Relaxed surfaces of WTiV2 (Fm-3m)

Miller indices refer to the conventional cell with roughly a = 6.2 Å. A slab's termination, or an adsorbate's site, needn't be the most stable one. Unless it was free, the lattice is the bulk crystal's, which may come from another functional.

A (110) slab with Ti6W2 beyond the crystal's formula (Ti9V6W5, net moment 14.9 μB), relaxed in r2SCAN:
20
Lattice="4.3943 0 0 0 6.2144 0 0 0 23.5285" pbc="T T F"
Ti 2.197 1.516 7.276
Ti 2.197 4.698 7.276
Ti 0 3.107 7.429
W 0 0 7.609
Ti 2.197 0 9.593
V 0 1.551 9.561
W 2.197 3.107 9.567
V 0 4.664 9.561
W 0 0 11.764
V 2.197 1.564 11.764
Ti 0 3.107 11.764
V 2.197 4.65 11.764
Ti 2.197 0 13.936
V 0 1.551 13.968
W 2.197 3.107 13.961
V 0 4.664 13.968
W 0 0 15.92
Ti 0 3.107 16.099
Ti 2.197 1.516 16.252
Ti 2.197 4.698 16.252

A (110) slab with Ti9W3 beyond the crystal's formula (Ti16V14W10, net moment 30.1 μB), relaxed in r2SCAN:
40
Lattice="6.2144 0 0 0 8.7885 0 0 0 23.5285" pbc="T T F"
Ti 4.721 2.197 7.234
Ti 1.522 6.591 7.279
Ti 4.701 6.591 7.266
Ti 3.088 0.038 7.43
V 1.516 2.197 7.428
Ti 3.088 4.357 7.43
W 0.025 0.029 7.602
W 0.025 4.365 7.602
V 4.664 0.002 9.553
W 3.103 2.197 9.561
Ti 6.203 2.197 9.605
V 1.551 4.401 9.566
V 4.664 4.392 9.553
Ti 0 6.591 9.587
W 3.112 6.591 9.554
V 1.551 8.782 9.566
W 0 0 11.764
Ti 3.107 0 11.764
V 1.562 2.197 11.775
V 4.644 2.197 11.766
W 0 4.394 11.764
Ti 3.107 4.394 11.764
V 1.571 6.591 11.763
V 4.653 6.591 11.753
Ti 0 2.197 13.942
Ti 0.011 6.591 13.924
V 4.664 0.007 13.962
W 3.103 2.197 13.975
V 1.551 4.397 13.975
V 4.664 4.388 13.962
W 3.111 6.591 13.967
V 1.551 8.786 13.975
W 6.19 4.423 15.926
W 6.19 8.76 15.926
Ti 3.127 4.432 16.099
V 4.699 6.591 16.1
Ti 3.127 8.751 16.099
Ti 4.693 2.197 16.249
Ti 1.514 2.197 16.263
Ti 1.494 6.591 16.294

A (110) slab with Ti4V4 beyond the crystal's formula (Ti7V10W3, net moment 19.7 μB), relaxed in r2SCAN:
20
Lattice="4.3943 0 0 0 6.2144 0 0 0 23.5285" pbc="T T F"
Ti 0 0 7.436
V 2.197 1.563 7.449
Ti 0 3.107 7.445
V 2.197 4.651 7.449
Ti 2.197 0 9.521
V 0 1.562 9.578
W 2.197 3.107 9.573
V 0 4.652 9.578
W 0 0 11.764
V 2.197 1.537 11.764
Ti 0 3.107 11.764
V 2.197 4.678 11.764
Ti 2.197 0 14.007
V 0 1.562 13.951
W 2.197 3.107 13.956
V 0 4.652 13.951
Ti 0 0 16.093
V 2.197 1.563 16.08
Ti 0 3.107 16.083
V 2.197 4.651 16.08

A (110) slab with Ti3W beyond the crystal's formula (Ti7V8W5, net moment 15.4 μB), relaxed in r2SCAN:
20
Lattice="4.3943 0 0 0 6.2144 0 0 0 23.5285" pbc="T T F"
Ti 2.197 4.72 7.232
V 2.197 1.518 7.433
Ti 0 3.067 7.424
W 0 0.042 7.598
W 2.197 3.105 9.549
V 0 4.663 9.549
V 0 1.55 9.574
Ti 2.197 6.204 9.601
W 0 0 11.764
V 2.197 1.569 11.773
Ti 0 3.107 11.764
V 2.197 4.646 11.755
Ti 2.197 0.011 13.927
V 0 1.551 13.98
W 2.197 3.11 13.979
V 0 4.665 13.954
W 0 6.172 15.93
Ti 0 3.147 16.105
V 2.197 4.696 16.095
Ti 2.197 1.495 16.297

A (110) slab with Ti4V4 beyond the crystal's formula (Ti12V20W8, net moment 36.1 μB), relaxed in r2SCAN:
40
Lattice="4.3943 0 0 0 12.4289 0 0 0 23.5285" pbc="T T F"
Ti 0 3.049 7.437
V 2.197 4.619 7.388
Ti 0 6.214 7.394
V 2.197 7.81 7.388
Ti 0 9.38 7.437
V 2.197 1.477 7.469
V 2.197 10.952 7.469
W 0 0 7.654
Ti 2.197 6.214 9.448
V 0 4.637 9.531
V 0 7.791 9.531
V 0 1.542 9.619
W 2.197 3.09 9.556
W 2.197 9.339 9.556
V 0 10.887 9.619
Ti 2.197 0 9.669
V 2.197 4.661 11.702
W 0 6.214 11.695
V 2.197 7.768 11.702
W 0 0 11.834
V 2.197 1.554 11.827
Ti 0 3.107 11.764
Ti 0 9.322 11.764
V 2.197 10.875 11.827
V 0 4.672 13.91
Ti 2.197 6.214 13.86
V 0 7.757 13.91
V 0 1.577 13.998
W 2.197 3.125 13.973
W 2.197 9.304 13.973
V 0 10.852 13.998
Ti 2.197 0 14.081
W 0 6.214 15.874
Ti 0 0 16.134
V 2.197 1.596 16.141
Ti 0 3.166 16.091
V 2.197 4.737 16.059
V 2.197 7.691 16.059
Ti 0 9.263 16.091
V 2.197 10.833 16.141

A (110) slab with Ti2V6 beyond the crystal's formula (Ti5V12W3, net moment 15.5 μB), relaxed in r2SCAN:
20
Lattice="4.3943 0 0 0 6.2144 0 0 0 23.5285" pbc="T T F"
V 2.197 1.502 7.372
V 2.197 4.712 7.372
Ti 0 3.107 7.495
V 0 0 7.628
W 2.197 3.107 9.542
Ti 2.197 0 9.554
V 0 1.555 9.581
V 0 4.659 9.581
W 0 0 11.764
V 2.197 1.558 11.764
Ti 0 3.107 11.764
V 2.197 4.656 11.764
V 0 1.555 13.948
V 0 4.659 13.948
Ti 2.197 0 13.975
W 2.197 3.107 13.987
V 0 0 15.901
Ti 0 3.107 16.034
V 2.197 1.502 16.157
V 2.197 4.712 16.157

A (110) slab with Ti3W beyond the crystal's formula (Ti12V18W10, net moment 32.2 μB), relaxed in r2SCAN:
40
Lattice="6.2144 0 0 0 8.7885 0 0 0 23.5285" pbc="T T F"
Ti 4.719 6.591 7.243
Ti 3.089 0.026 7.424
V 1.507 2.197 7.421
V 4.716 2.197 7.399
Ti 3.089 4.369 7.424
V 1.522 6.591 7.419
W 0.025 0.013 7.606
W 0.025 4.381 7.606
W 3.11 2.197 9.54
W 3.105 6.591 9.544
V 1.552 0 9.57
Ti 6.212 2.197 9.6
V 1.552 4.394 9.57
V 4.664 4.404 9.556
Ti 6.209 6.591 9.594
V 4.664 8.778 9.556
W 0 0 11.764
Ti 3.107 0 11.764
V 1.571 2.197 11.773
V 4.648 2.197 11.764
W 0 4.394 11.764
Ti 3.107 4.394 11.764
V 1.567 6.591 11.765
V 4.644 6.591 11.756
Ti 0.006 2.197 13.934
Ti 0.002 6.591 13.928
V 1.551 0.01 13.972
V 4.662 0 13.958
W 3.11 2.197 13.985
V 1.551 4.384 13.972
V 4.662 4.394 13.958
W 3.104 6.591 13.989
W 6.189 4.407 15.923
W 6.189 8.775 15.923
V 4.692 2.197 16.11
Ti 3.126 4.42 16.105
V 1.498 6.591 16.13
V 4.708 6.591 16.108
Ti 3.126 8.763 16.105
Ti 1.496 2.197 16.286

A (110) slab with Ti2V6 beyond the crystal's formula (Ti10V22W8, net moment 33 μB), relaxed in r2SCAN:
40
Lattice="6.2144 0 0 0 8.7885 0 0 0 23.5285" pbc="T T F"
V 1.51 2.191 7.395
V 4.704 2.191 7.395
V 1.51 6.597 7.395
V 4.704 6.597 7.395
Ti 3.107 0 7.455
Ti 3.107 4.394 7.459
W 0 0 7.629
V 0 4.394 7.652
W 3.107 2.193 9.539
W 3.107 6.596 9.539
V 1.549 0 9.574
V 4.666 0 9.574
Ti 0 2.214 9.574
V 1.553 4.394 9.573
V 4.662 4.394 9.573
Ti 0 6.575 9.574
W 0 0 11.764
Ti 3.107 0 11.764
V 1.563 2.194 11.764
V 4.652 2.194 11.764
W 0 4.394 11.764
Ti 3.107 4.394 11.764
V 1.563 6.594 11.764
V 4.652 6.594 11.764
V 1.549 0 13.955
V 4.666 0 13.955
Ti 0 2.214 13.954
W 3.107 2.193 13.989
V 1.553 4.394 13.955
V 4.662 4.394 13.955
Ti 0 6.575 13.954
W 3.107 6.596 13.989
W 0 0 15.899
V 0 4.394 15.876
Ti 3.107 0 16.074
V 1.51 2.191 16.133
V 4.704 2.191 16.133
Ti 3.107 4.394 16.069
V 1.51 6.597 16.133
V 4.704 6.597 16.133

A (110) slab with V6W2 beyond the crystal's formula (Ti8V22W10, net moment 32.3 μB), relaxed in r2SCAN:
40
Lattice="6.2144 0 0 0 8.7885 0 0 0 23.5285" pbc="T T F"
Ti 3.107 0 7.44
V 1.522 2.222 7.423
V 4.692 2.222 7.423
V 1.522 6.567 7.423
V 4.692 6.567 7.423
W 0 0 7.61
W 0 4.394 7.648
V 3.107 4.394 7.618
W 3.107 2.189 9.545
W 3.107 6.6 9.545
V 1.551 0 9.564
V 4.664 0 9.564
Ti 0 2.184 9.589
V 1.557 4.394 9.575
V 4.657 4.394 9.575
Ti 0 6.605 9.589
W 0 0 11.764
Ti 3.107 0 11.764
V 1.564 2.2 11.764
V 4.65 2.2 11.764
W 0 4.394 11.764
Ti 3.107 4.394 11.764
V 1.564 6.588 11.764
V 4.65 6.588 11.764
Ti 0 2.184 13.94
Ti 0 6.605 13.94
V 1.551 0 13.964
V 4.664 0 13.964
W 3.107 2.189 13.984
V 1.557 4.394 13.954
V 4.657 4.394 13.954
W 3.107 6.6 13.984
W 0 0 15.918
W 0 4.394 15.881
V 3.107 4.394 15.911
Ti 3.107 0 16.089
V 1.522 2.222 16.106
V 4.692 2.222 16.106
V 1.522 6.567 16.106
V 4.692 6.567 16.106
